Relaxed structures: F-43m CuCl(110) on Ia-3 Lu2O3(110)

4 cells of CuCl(110) on 1 of Lu2O3(110), with [1-1-1] along [1-1-1]; the film is strained by −3.9% and −3.9% in the plane and +4.9% along its normal. The learned potential PET-MAD placed the film on the substrate, for up to three pairs of terminations. DFT then relaxed up to 6 Å on each side of the interface, with the rest of the substrate held and the rest of the film rigid, and the same atoms of each slab alone.

The interface (48 Cl, 48 Cu, 40 Lu and 60 O atoms), relaxed in r2SCAN+rVV10:
196
Lattice="8.8676 0 0 -2.9559 8.3605 0 0 0 53.76" pbc="T T F"
O 3.718 2.289 6.642
O 0.826 4.126 6.559
Lu 4.181 0.213 6.789
O 6.438 5.718 6.781
O 2.374 6.754 6.8
Lu 1.488 2.146 6.963
Lu 4.46 6.322 7
Lu -1.201 4.028 7.141
O 2.187 0.006 7.183
O 8.203 1.874 7.15
Lu 1.667 5.172 8.231
O 3.911 5.049 8.542
O 5.08 7.588 8.512
O 5.077 0.771 8.57
Lu 4.254 2.891 8.646
Lu -1.661 7.018 8.56
O 1.996 2.998 8.841
O 6.369 3.281 8.809
O -0.438 5.22 8.797
Lu 7.225 1.225 8.905
O 1.968 6.208 10.239
O -0.718 8.261 10.161
Lu 4.228 6.411 10.288
O -0.435 2.232 10.433
Lu -1.466 4.191 10.505
Lu 1.472 8.357 10.52
O 6.359 6.129 10.58
Lu 1.685 1.959 10.733
O 3.935 2.155 10.739
O 6.63 0.071 10.845
Lu -1.282 7.177 12.091
O 6.361 3.132 12.167
O 3.927 5.407 12.175
Lu 7.586 1.322 12.331
O -0.449 5.082 12.252
Lu 1.674 5.503 12.331
O 1.985 3.361 12.41
O 0.832 0.77 12.495
O 0.832 7.595 12.487
Lu 4.238 3.274 12.571
O 3.788 8.356 13.821
Lu 7.194 4.319 13.901
O -2.252 6.504 13.906
O 3.659 1.77 14.056
Lu 1.478 2.09 14.141
Lu 4.434 6.27 14.141
O -0.704 2.41 14.226
O 2.252 6.037 14.376
Lu 1.674 8.222 14.381
O 5.079 4.185 14.461
Lu 7.586 0.906 15.711
O 2.123 3.41 15.787
O -0.832 4.946 15.795
O 0.971 0.819 15.872
Lu 4.238 2.858 15.951
Lu -1.674 7.038 15.951
O 0.449 7.459 16.03
O 5.463 1.048 16.115
O 4.941 7.134 16.107
Lu 1.282 5.364 16.191
O 5.208 4.094 17.441
O 7.896 2.046 17.526
Lu 1.282 2.229 17.521
O 2.507 6.411 17.676
Lu 4.434 0 17.761
O 3.405 1.95 17.846
Lu -1.478 4.18 17.761
Lu 4.63 6.132 18.001
O -1.985 6.315 17.996
O 0.703 4.267 18.081
Lu 4.629 3 19.346
O 0.969 1.231 19.414
O 0.439 7.321 19.405
O 5.46 0.901 19.499
Lu 7.583 1.323 19.56
Lu 1.673 5.504 19.57
O 4.937 7.551 19.626
O 6.758 3.414 19.715
O 3.782 4.961 19.709
Lu -1.692 7.462 19.788
Lu 4.222 0.127 21.14
O 3.645 2.285 21.148
O 0.845 4.166 21.084
O 6.597 5.982 21.288
Lu 1.472 2.082 21.393
Lu 4.387 6.275 21.385
O 2.216 6.597 21.455
O 8.18 1.783 21.626
Lu -1.308 4.051 21.617
O -0.85 8.354 21.711
O 3.809 4.845 22.787
Lu 1.658 5.039 22.936
O 6.296 3.124 22.982
O 5.079 0.744 23.072
Lu -1.687 7.043 23.113
O 5.074 7.549 23.135
Lu 4.2 2.852 23.174
O 1.953 2.906 23.338
O -0.486 5.294 23.34
Lu 7.13 1.173 23.353
Cu 4.789 6.027 24.348
Cu 4 0.021 24.443
Cu 7.027 4.564 24.56
Cu 1.732 2.66 25.184
Cl 2.289 6.406 25.154
Cl -0.965 8.342 25.288
Cl -0.749 2.205 25.501
Cl 5.087 4.231 25.647
Cl 4.933 0.91 26.716
Cl -0.716 5.267 27.006
Cu 1.579 5.332 27.028
Cl 5.105 7.52 27.113
Cl 2.311 3.172 27.238
Cu 6.996 1.21 27.681
Cu 4.862 2.804 27.83
Cu -1.652 7.141 27.798
Cu 4.843 0.444 28.975
Cu -1.557 4.797 29.015
Cu 1.452 2.298 29.147
Cl 2.027 6.386 29.094
Cu 4.122 7.245 29.073
Cl 2.314 0.172 29.226
Cl -0.819 2.417 29.24
Cl 5.044 4.475 29.236
Cl 5.094 1.189 31.121
Cu 7.392 1.304 31.122
Cl 2.138 3.279 31.121
Cu 4.436 3.394 31.122
Cl -0.818 5.369 31.121
Cu 1.48 5.484 31.122
Cl 5.094 7.459 31.121
Cu -1.476 7.574 31.122
Cl 2.138 0.144 33.098
Cu 4.436 0.259 33.099
Cl 8.05 2.234 33.098
Cu 1.48 2.349 33.099
Cl 5.094 4.324 33.098
Cu -1.476 4.439 33.099
Cl 2.138 6.414 33.098
Cu 4.436 6.529 33.099
Cl 5.094 1.189 35.075
Cu 7.392 1.304 35.076
Cl 2.138 3.279 35.075
Cu 4.436 3.394 35.076
Cl -0.818 5.369 35.075
Cu 1.48 5.484 35.076
Cl 5.094 7.459 35.075
Cu -1.476 7.574 35.076
Cl 2.138 0.144 37.051
Cu 4.436 0.259 37.053
Cl 8.05 2.234 37.051
Cu 1.48 2.349 37.053
Cl 5.094 4.324 37.051
Cu -1.476 4.439 37.053
Cl 2.138 6.414 37.051
Cu 4.436 6.529 37.053
Cl 5.094 1.189 39.028
Cu 7.392 1.304 39.029
Cl 2.138 3.279 39.028
Cu 4.436 3.394 39.029
Cl -0.818 5.369 39.028
Cu 1.48 5.484 39.029
Cl 5.094 7.459 39.028
Cu -1.476 7.574 39.029
Cl 2.138 0.144 41.005
Cu 4.436 0.259 41.006
Cl 8.05 2.234 41.005
Cu 1.48 2.349 41.006
Cl 5.094 4.324 41.005
Cu -1.476 4.439 41.006
Cl 2.138 6.414 41.005
Cu 4.436 6.529 41.006
Cl 5.23 1.383 42.781
Cl 2.274 3.473 42.781
Cl -0.682 5.563 42.781
Cl 5.23 7.653 42.781
Cu 7.432 1.354 43.413
Cu 4.476 3.444 43.413
Cu 1.52 5.534 43.413
Cu -1.436 7.624 43.413
Cl 2.463 0.643 44.862
Cl -0.493 2.733 44.862
Cl 5.419 4.823 44.862
Cl 2.463 6.913 44.862
Cu 4.892 0.958 44.982
Cu 1.936 3.048 44.982
Cu -1.02 5.138 44.982
Cu 4.892 7.228 44.982
Cu 7.268 1.168 46.019
Cu 4.312 3.258 46.019
Cu 1.356 5.348 46.019
Cu -1.6 7.438 46.019
Cl 5.305 1.527 47.108
Cl 2.349 3.617 47.108
Cl -0.607 5.707 47.108
Cl 5.305 7.798 47.108

The strained slab of F-43m CuCl(110) alone (48 Cl and 48 Cu atoms), relaxed in r2SCAN+rVV10:
96
Lattice="8.8676 0 0 -2.9559 8.3605 0 0 0 35.84" pbc="T T F"
Cl 2.316 0.475 6.866
Cl -0.634 2.576 6.866
Cl 5.282 4.669 6.868
Cl 2.318 6.748 6.867
Cu 4.288 0.133 7.962
Cu 1.339 2.224 7.96
Cu 7.252 4.317 7.968
Cu 4.288 6.407 7.968
Cu 7.862 2.048 9.009
Cu 4.904 4.138 9.008
Cu 1.944 6.229 9.012
Cu -1.009 8.322 9.014
Cl 5.4 1.7 9.098
Cl 2.444 3.792 9.101
Cl -0.513 5.884 9.111
Cl 5.399 7.972 9.106
Cu 4.455 0.331 10.572
Cu 1.494 2.419 10.568
Cu -1.459 4.512 10.581
Cu 4.457 6.603 10.581
Cl 2.237 0.339 11.211
Cl -0.721 2.425 11.208
Cl 5.189 4.514 11.207
Cl 2.236 6.607 11.209
Cl 5.051 1.19 12.985
Cu 7.349 1.306 12.986
Cl 2.096 3.281 12.985
Cu 4.394 3.396 12.986
Cl -0.86 5.371 12.985
Cu 1.438 5.486 12.986
Cl 5.051 7.461 12.985
Cu -1.518 7.576 12.986
Cl 2.096 0.145 14.962
Cu 4.394 0.261 14.963
Cl 8.007 2.236 14.962
Cu 1.438 2.351 14.963
Cl 5.051 4.326 14.962
Cu -1.518 4.441 14.963
Cl 2.096 6.416 14.962
Cu 4.394 6.531 14.963
Cl 5.051 1.19 16.939
Cu 7.349 1.306 16.94
Cl 2.096 3.281 16.939
Cu 4.394 3.396 16.94
Cl -0.86 5.371 16.939
Cu 1.438 5.486 16.94
Cl 5.051 7.461 16.939
Cu -1.518 7.576 16.94
Cl 2.096 0.145 18.916
Cu 4.394 0.261 18.917
Cl 8.007 2.236 18.916
Cu 1.438 2.351 18.917
Cl 5.051 4.326 18.916
Cu -1.518 4.441 18.917
Cl 2.096 6.416 18.916
Cu 4.394 6.531 18.917
Cl 5.051 1.19 20.892
Cu 7.349 1.306 20.894
Cl 2.096 3.281 20.892
Cu 4.394 3.396 20.894
Cl -0.86 5.371 20.892
Cu 1.438 5.486 20.894
Cl 5.051 7.461 20.892
Cu -1.518 7.576 20.894
Cl 2.096 0.145 22.869
Cu 4.394 0.261 22.87
Cl 8.007 2.236 22.869
Cu 1.438 2.351 22.87
Cl 5.051 4.326 22.869
Cu -1.518 4.441 22.87
Cl 2.096 6.416 22.869
Cu 4.394 6.531 22.87
Cl 5.187 1.385 24.645
Cl 2.232 3.475 24.645
Cl -0.724 5.565 24.645
Cl 5.187 7.655 24.645
Cu 7.39 1.356 25.277
Cu 4.434 3.446 25.277
Cu 1.478 5.536 25.277
Cu -1.478 7.626 25.277
Cl 2.42 0.645 26.726
Cl -0.535 2.735 26.726
Cl 5.376 4.825 26.726
Cl 2.42 6.915 26.726
Cu 4.85 0.96 26.846
Cu 1.894 3.05 26.846
Cu -1.062 5.14 26.846
Cu 4.85 7.23 26.846
Cu 7.225 1.17 27.883
Cu 4.269 3.26 27.883
Cu 1.314 5.35 27.883
Cu -1.642 7.44 27.883
Cl 5.263 1.529 28.972
Cl 2.307 3.619 28.972
Cl -0.649 5.709 28.972
Cl 5.263 7.8 28.972

The interface (48 Cl, 48 Cu, 40 Lu and 60 O atoms), relaxed in r2SCAN+rVV10:
196
Lattice="8.8676 0 0 -2.9559 8.3605 0 0 0 53.76" pbc="T T F"
O 4.967 0.748 6.6
O 5.231 7.742 6.602
Lu 1.667 4.94 6.674
O 3.803 4.956 6.679
O -0.438 5.33 6.769
Lu 4.214 2.812 6.866
O 1.951 2.932 6.943
Lu -1.708 7.018 6.886
Lu 7.052 1.133 7.046
O 6.278 3.157 6.993
Lu 4.241 6.384 8.18
O -0.742 8.266 8.21
O 1.949 6.173 8.341
Lu -1.437 4.136 8.431
O -0.464 2.188 8.496
Lu 1.444 8.334 8.514
O 6.373 6.112 8.609
Lu 1.635 1.945 8.812
O 6.568 0.085 8.871
O 3.904 2.103 8.856
O 6.369 3.146 10.221
O 3.954 5.439 10.194
Lu -1.287 7.152 10.173
O -0.446 5.077 10.315
Lu 7.564 1.327 10.384
Lu 1.678 5.506 10.406
O 1.973 3.367 10.474
O 0.82 0.745 10.571
Lu 4.249 3.291 10.622
O 0.807 7.6 10.557
O 3.788 8.356 11.895
Lu 7.194 4.319 11.975
O -2.252 6.504 11.98
O 3.659 1.77 12.13
Lu 1.478 2.09 12.215
Lu 4.434 6.27 12.215
O -0.704 2.41 12.3
O 5.079 4.185 12.535
O 2.252 6.037 12.45
Lu 1.674 8.222 12.455
Lu 7.586 0.906 13.785
O 0.971 0.819 13.946
O 2.123 3.41 13.861
O -0.832 4.946 13.869
Lu 4.238 2.858 14.025
Lu -1.674 7.038 14.025
O 0.449 7.459 14.104
O 5.463 1.048 14.189
O 4.941 7.134 14.181
Lu 1.282 5.364 14.265
O 5.208 4.094 15.515
O 7.896 2.046 15.601
Lu 1.282 2.229 15.595
Lu 4.434 0 15.835
Lu -1.478 4.18 15.835
O 2.507 6.411 15.751
O 3.405 1.95 15.92
Lu 4.63 6.132 16.076
O -1.985 6.315 16.07
O 0.703 4.267 16.155
Lu 4.63 2.997 17.405
O 0.971 1.226 17.49
O 0.449 7.312 17.482
O 5.463 0.901 17.567
Lu 7.586 1.322 17.645
Lu 1.674 5.503 17.645
O 4.941 7.541 17.724
O 6.744 3.414 17.802
O 3.788 4.951 17.809
Lu -1.674 7.454 17.886
O 0.827 4.171 19.135
Lu 4.235 0.14 19.217
O 3.667 2.316 19.224
O 6.611 5.95 19.383
Lu 4.434 6.275 19.448
Lu 1.477 2.079 19.459
O 2.257 6.594 19.525
O 8.15 1.85 19.698
Lu -1.269 4.037 19.681
O -0.845 8.351 19.751
Lu 1.699 5.098 21.025
O 5.084 0.784 21.131
O 3.95 5 21.163
O 5.05 7.577 21.151
Lu 4.244 2.86 21.272
Lu -1.688 7.042 21.291
O 2.053 2.967 21.398
O 6.371 3.308 21.381
O -0.449 5.241 21.435
Lu 7.237 1.206 21.582
O 2.256 0.042 22.574
O 2.032 6.3 22.724
O -0.319 2.38 22.776
Lu 4.201 6.424 22.804
Lu -1.442 4.17 22.969
Lu 1.441 8.307 22.996
Lu 1.693 1.904 23.203
O 6.322 6.043 23.183
O 3.871 2.12 23.338
O 6.571 0.085 23.406
Cu -2.291 7.416 24.465
Cu 5.154 2.627 24.553
Cl 3.906 4.92 25.124
Cu 6.824 0.207 25.232
Cl 6.967 3.324 25.447
Cl 0.363 7.344 25.374
Cl 0.781 1.015 25.512
Cu 2.16 6.148 25.477
Cu 4.19 6.468 26.906
Cl 4.015 2.044 26.965
Cl 0.89 4.152 27.039
Cl 6.539 6.375 27.042
Cu 1.861 8.149 26.959
Cl 6.965 0.338 27.422
Cu 1.869 2.154 27.553
Cu -1.254 4.514 27.651
Cu 1.97 5.787 28.109
Cu 4.125 2.977 28.99
Cu -1.383 6.88 28.986
Cl 3.91 5.287 29.119
Cl 0.851 7.458 29.124
Cl 0.988 0.936 29.199
Cl 6.605 3.241 29.196
Cu 7.999 1.766 30.134
Cl 6.808 0.081 31.113
Cu 1.554 2.056 31.114
Cl 3.852 2.171 31.113
Cu -1.402 4.146 31.114
Cl 0.896 4.261 31.113
Cu 4.51 6.237 31.114
Cl -2.059 6.351 31.113
Cu 1.554 8.327 31.114
Cu 7.465 1.011 33.091
Cl 0.896 1.126 33.09
Cu 4.51 3.101 33.091
Cl 6.808 3.216 33.09
Cu 1.554 5.191 33.091
Cl 3.852 5.306 33.09
Cu -1.402 7.282 33.091
Cl 0.896 7.397 33.09
Cl 6.808 0.081 35.067
Cu 1.554 2.056 35.068
Cl 3.852 2.171 35.067
Cu -1.402 4.146 35.068
Cl 0.896 4.261 35.067
Cu 4.51 6.237 35.068
Cl -2.059 6.351 35.067
Cu 1.554 8.327 35.068
Cu 7.465 1.011 37.045
Cl 0.896 1.126 37.044
Cu 4.51 3.101 37.045
Cl 6.808 3.216 37.044
Cu 1.554 5.191 37.045
Cl 3.852 5.306 37.044
Cu -1.402 7.282 37.045
Cl 0.896 7.397 37.044
Cl 6.808 0.081 39.021
Cu 1.554 2.056 39.022
Cl 3.852 2.171 39.021
Cu -1.402 4.146 39.022
Cl 0.896 4.261 39.021
Cu 4.51 6.237 39.022
Cl -2.059 6.351 39.021
Cu 1.554 8.327 39.022
Cu 7.465 1.011 40.999
Cl 0.896 1.126 40.998
Cu 4.51 3.101 40.999
Cl 6.808 3.216 40.998
Cu 1.554 5.191 40.999
Cl 3.852 5.306 40.998
Cu -1.402 7.282 40.999
Cl 0.896 7.397 40.998
Cl 3.714 1.978 42.773
Cl 0.759 4.068 42.773
Cl 6.67 6.159 42.773
Cl 3.715 8.249 42.773
Cu 1.52 2.002 43.406
Cu -1.436 4.092 43.406
Cu 4.476 6.182 43.406
Cu 1.52 8.272 43.406
Cl 0.534 0.653 44.854
Cl 6.446 2.744 44.854
Cl 3.49 4.834 44.854
Cl 0.534 6.924 44.854
Cu 6.958 0.348 44.974
Cu 4.003 2.438 44.974
Cu 1.047 4.528 44.974
Cu -1.909 6.618 44.974
Cu 4.596 0.129 46.011
Cu 1.641 2.219 46.011
Cu -1.315 4.309 46.011
Cu 4.596 6.399 46.011
Cl 3.603 1.859 47.1
Cl 0.648 3.95 47.1
Cl 6.559 6.04 47.1
Cl 3.603 8.13 47.1
